Relaxed structures: CaIn2Si2

In CaIn2Si2, every In atom was replaced by Al, Ga or Tl. Each began in the structure of CaIn2Si2, and the atoms and the lattice relaxed within its symmetry.

CaTl2Si2 (P4mm), held on the lattice of CaIn2Si2, relaxed in PBEsol (GPAW):
{"group": "P4mm", "cell": {"a": 4.349, "c": 7.154}, "sites": [["Ca", "1b", 0.5, 0.5, 0.4234], ["Si", "1a", 0, 0, 0.3343], ["Si", "1b", 0.5, 0.5, 0.8346], ["Tl", "2c", 0, 0.5, 0.0617]]}
